Relaxed surfaces of LuNiSn (Pnma)

Miller indices refer to the conventional cell with roughly a = 6.9 Å, b = 4.4 Å, c = 7.6 Å. A slab's termination, or an adsorbate's site, needn't be the most stable one. Unless it was free, the lattice is the bulk crystal's, which may come from another functional.

A (101) slab (12 Lu, 12 Ni and 12 Sn atoms), relaxed in r2SCAN:
36
Lattice="4.3818 0 0 0 10.273 0 0 0 28.6483" pbc="T T F"
Sn 3.286 2.272 7.705
Lu 1.095 4.359 7.83
Lu 3.286 9.455 7.849
Ni 1.095 7.546 8.227
Sn 3.286 6.414 8.385
Ni 1.095 1.351 8.598
Ni 3.286 4.204 9.78
Sn 1.095 9.416 9.901
Sn 1.095 3.181 10.611
Ni 3.286 8.308 10.561
Lu 3.286 1.09 10.73
Lu 1.095 6.318 10.717
Lu 3.286 3.959 12.698
Ni 1.095 1.845 12.819
Sn 3.286 7.066 12.84
Lu 1.095 9.173 12.957
Ni 1.095 6.046 13.713
Sn 3.286 0.976 13.833
Sn 1.095 3.7 14.815
Ni 3.286 8.903 14.935
Lu 3.286 5.777 15.691
Ni 3.286 2.831 15.829
Sn 1.095 7.883 15.809
Lu 1.095 0.717 15.95
Lu 1.095 3.587 17.918
Lu 3.286 8.631 17.931
Sn 3.286 1.495 18.037
Ni 1.095 6.641 18.087
Sn 3.286 5.534 18.747
Ni 1.095 0.472 18.868
Ni 3.286 3.325 20.05
Sn 1.095 8.536 20.263
Ni 3.286 7.403 20.422
Lu 3.286 0.318 20.818
Lu 1.095 5.495 20.799
Sn 1.095 2.404 20.943

A (210) slab (16 Lu, 16 Ni and 16 Sn atoms), relaxed in r2SCAN:
48
Lattice="7.5825 0 0 0 11.1733 0 0 0 25.2572" pbc="T T F"
Ni 0.904 0.344 8.123
Lu 2.313 3.009 8.142
Sn 0.416 5.49 8.115
Ni 2.887 5.931 8.123
Lu 1.479 8.596 8.142
Sn 3.376 11.077 8.115
Sn 6.905 2.271 8.678
Sn 4.469 7.857 8.678
Lu 5.198 4.86 9.23
Lu 6.175 10.447 9.23
Ni 4.487 1.809 9.479
Ni 6.887 7.396 9.479
Ni 0.691 3.771 10.375
Ni 3.1 9.358 10.375
Lu 1.52 0.781 10.623
Lu 2.271 6.367 10.623
Sn 3.143 3.357 11.049
Sn 0.648 8.943 11.049
Sn 4.41 0.027 11.598
Sn 6.964 5.613 11.598
Lu 6.108 2.587 11.779
Lu 5.266 8.173 11.779
Ni 4.466 5.25 12.123
Ni 6.908 10.836 12.123
Ni 3.117 1.624 13.134
Ni 0.674 7.211 13.134
Lu 1.474 4.287 13.479
Lu 2.317 9.874 13.479
Sn 0.618 1.26 13.66
Sn 3.173 6.847 13.66
Sn 4.439 3.517 14.208
Sn 6.935 9.104 14.208
Lu 5.311 0.506 14.634
Lu 6.062 6.093 14.634
Ni 6.891 3.102 14.882
Ni 4.482 8.689 14.882
Ni 3.096 5.064 15.778
Ni 0.696 10.651 15.778
Lu 2.384 2.014 16.027
Lu 1.407 7.6 16.027
Sn 0.678 4.603 16.579
Sn 3.114 10.19 16.579
Ni 4.695 0.943 17.135
Sn 7.167 1.384 17.142
Lu 5.27 3.865 17.115
Ni 6.678 6.53 17.135
Sn 4.207 6.97 17.142
Lu 6.104 9.451 17.115

A (100) slab (8 Lu, 8 Ni and 8 Sn atoms), relaxed in r2SCAN:
24
Lattice="4.3818 0 0 0 7.5825 0 0 0 28.9302" pbc="T T F"
Lu 1.095 5.814 7.902
Sn 1.095 2.989 8.744
Ni 3.286 4.503 9.039
Sn 3.286 7.017 9.593
Ni 1.095 0.641 9.735
Lu 3.286 2.262 10.808
Lu 1.095 5.319 11.101
Sn 1.095 0.683 12.359
Ni 3.286 6.945 12.399
Ni 1.095 3.159 13.098
Sn 3.286 4.449 13.11
Lu 3.286 1.559 14.37
Lu 1.095 6.023 14.56
Sn 1.095 3.133 15.821
Ni 3.286 4.423 15.832
Ni 1.095 0.638 16.531
Sn 3.286 6.899 16.571
Lu 3.286 2.263 17.829
Lu 1.095 5.321 18.122
Ni 3.286 6.941 19.196
Sn 1.095 0.566 19.337
Ni 1.095 3.079 19.892
Sn 3.286 4.593 20.186
Lu 3.286 1.768 21.028

A (201) slab (16 Lu, 16 Ni and 16 Sn atoms), relaxed in r2SCAN:
48
Lattice="4.3818 0 0 0 16.6738 0 0 0 27.805" pbc="T T F"
Sn 3.286 14.048 7.96
Ni 1.095 15.219 8.311
Lu 3.286 0.476 8.454
Lu 3.286 8.345 8.613
Sn 1.095 10.338 8.678
Ni 3.286 11.616 8.858
Sn 3.286 3.497 9.205
Ni 1.095 2.281 9.741
Lu 1.095 5.476 9.942
Lu 1.095 13.155 10.047
Ni 1.095 8.269 10.483
Ni 3.286 15.222 10.535
Sn 1.095 16.479 10.451
Lu 3.286 10.407 11.162
Sn 3.286 7.214 11.426
Lu 3.286 1.41 11.756
Ni 3.286 4.655 11.802
Sn 1.095 3.422 12.224
Sn 3.286 13.316 12.303
Ni 1.095 12.081 12.905
Sn 1.095 9.48 13.108
Lu 1.095 15.228 13.218
Lu 1.095 6.32 13.341
Ni 1.095 1.427 13.905
Ni 3.286 8.35 13.9
Lu 3.286 3.458 14.464
Lu 3.286 11.223 14.587
Sn 3.286 0.298 14.696
Ni 3.286 14.37 14.9
Sn 1.095 13.135 15.502
Sn 3.286 6.356 15.581
Ni 1.095 5.123 16.003
Lu 1.095 8.368 16.049
Sn 1.095 2.563 16.379
Lu 1.095 16.044 16.643
Ni 3.286 1.508 17.322
Ni 1.095 11.23 17.27
Sn 3.286 9.972 17.354
Lu 3.286 13.296 17.758
Lu 3.286 4.301 17.863
Ni 3.286 7.496 18.064
Sn 1.095 6.28 18.6
Ni 1.095 14.836 18.947
Sn 3.286 16.114 19.126
Lu 1.095 1.432 19.192
Lu 1.095 9.302 19.351
Ni 3.286 11.233 19.494
Sn 1.095 12.404 19.845
